Relaxed structures from a DFT study of the reaction PH3(g) → PH2* + H* (dissociative adsorption) at the two atoms of one dimer (bare Ge and bare Ge) on clean Ge(001)-2×1

They can include metastable forms and reference structures, such as a clean host or a free molecule. Learned potentials proposed many of the starting structures, and made any amorphous part.

A slab (Ge112H35P), relaxed in r2SCAN+rVV10 with the first 64 atoms held:
148
Lattice="16.001 0 0 0 16.001 0 0 0 25" pbc="T T F"
H 2 0.829 6
H 6 0.829 6
H 10.001 0.829 6
H 14.001 0.829 6
H 2 3.171 6
H 6 3.171 6
H 10.001 3.171 6
H 14.001 3.171 6
H 2 4.829 6
H 6 4.829 6
H 10.001 4.829 6
H 14.001 4.829 6
H 2 7.171 6
H 6 7.171 6
H 10.001 7.171 6
H 14.001 7.171 6
H 2 8.83 6
H 6 8.83 6
H 10.001 8.83 6
H 14.001 8.83 6
H 2 11.172 6
H 6 11.172 6
H 10.001 11.172 6
H 14.001 11.172 6
H 2 12.83 6
H 6 12.83 6
H 10.001 12.83 6
H 14.001 12.83 6
H 2 15.172 6
H 6 15.172 6
H 10.001 15.172 6
H 14.001 15.172 6
Ge 2 2 7
Ge 6 2 7
Ge 10.001 2 7
Ge 14.001 2 7
Ge 2 6 7
Ge 6 6 7
Ge 10.001 6 7
Ge 14.001 6 7
Ge 2 10.001 7
Ge 6 10.001 7
Ge 10.001 10.001 7
Ge 14.001 10.001 7
Ge 2 14.001 7
Ge 6 14.001 7
Ge 10.001 14.001 7
Ge 14.001 14.001 7
Ge 0 2 8.414
Ge 4 2 8.414
Ge 8.001 2 8.414
Ge 12.001 2 8.414
Ge 0 6 8.414
Ge 4 6 8.414
Ge 8.001 6 8.414
Ge 12.001 6 8.414
Ge 0 10.001 8.414
Ge 4 10.001 8.414
Ge 8.001 10.001 8.414
Ge 12.001 10.001 8.414
Ge 0 14.001 8.414
Ge 4 14.001 8.414
Ge 8.001 14.001 8.414
Ge 12.001 14.001 8.414
Ge 4.066 0 9.825
Ge 7.983 0.003 9.82
Ge 12.057 0 9.825
Ge 15.988 0.001 9.825
Ge 4.016 4 9.825
Ge 7.939 4 9.824
Ge 12.013 4 9.824
Ge 15.936 4.001 9.824
Ge 4.065 8.001 9.825
Ge 7.982 7.997 9.82
Ge 12.057 8 9.825
Ge 15.987 8.001 9.824
Ge 4.02 12 9.824
Ge 7.942 12.001 9.823
Ge 12.013 12.001 9.822
Ge 15.939 12.002 9.821
Ge 2.034 0.001 11.144
Ge 10.02 0.002 11.142
Ge 1.968 4.001 11.142
Ge 9.97 3.998 11.147
Ge 2.033 8.001 11.142
Ge 10.019 7.998 11.141
Ge 1.971 12.001 11.139
Ge 9.972 12 11.144
Ge 14.029 0.002 11.327
Ge 5.974 4 11.332
Ge 13.97 4 11.331
Ge 6.034 8.003 11.333
Ge 14.029 7.998 11.327
Ge 5.978 12.001 11.33
Ge 13.973 12.001 11.323
Ge 6.034 15.998 11.333
Ge 2.003 2.002 12.532
Ge 10.003 2 12.536
Ge 2.003 6.001 12.532
Ge 10.003 5.999 12.531
Ge 2.008 10.003 12.53
Ge 10.006 9.99 12.517
Ge 2.008 13.999 12.529
Ge 10.007 14.009 12.515
Ge 6.009 1.999 12.791
Ge 14.003 1.999 12.79
Ge 6.009 6.001 12.792
Ge 14.003 6 12.792
Ge 6.024 10.005 12.795
Ge 14.002 10.001 12.782
Ge 6.024 13.997 12.796
Ge 14.002 14.001 12.783
Ge 3.918 1.873 14.125
Ge 11.916 1.872 14.13
Ge 0.09 2.127 14.127
Ge 8.095 2.13 14.136
Ge 0.091 5.867 14.128
Ge 8.098 5.872 14.133
Ge 3.918 6.13 14.125
Ge 11.915 6.132 14.126
Ge 3.924 9.873 14.123
Ge 11.891 9.875 14.073
Ge 0.089 10.123 14.116
Ge 8.115 10.146 14.136
Ge 0.091 13.874 14.118
Ge 8.118 13.857 14.135
Ge 3.923 14.132 14.123
Ge 11.891 14.129 14.073
Ge 0.994 -0.001 14.91
Ge 3.018 4.002 14.914
Ge 11.011 4.002 14.92
Ge 0.994 7.997 14.909
Ge 9.005 8.007 14.901
Ge 3.026 12.003 14.919
Ge 9.005 15.999 14.902
Ge 11.128 12.003 15.087
Ge 3.382 0 15.735
Ge 0.63 3.997 15.742
Ge 8.625 4.002 15.742
Ge 3.382 8.003 15.735
Ge 11.388 8.022 15.711
Ge 0.631 11.998 15.719
Ge 11.389 15.982 15.713
Ge 8.635 12.002 15.792
H 13.825 12.009 16.865
P 12.428 11.987 17.092
H 12.309 10.87 17.941
H 12.279 13.046 18.009
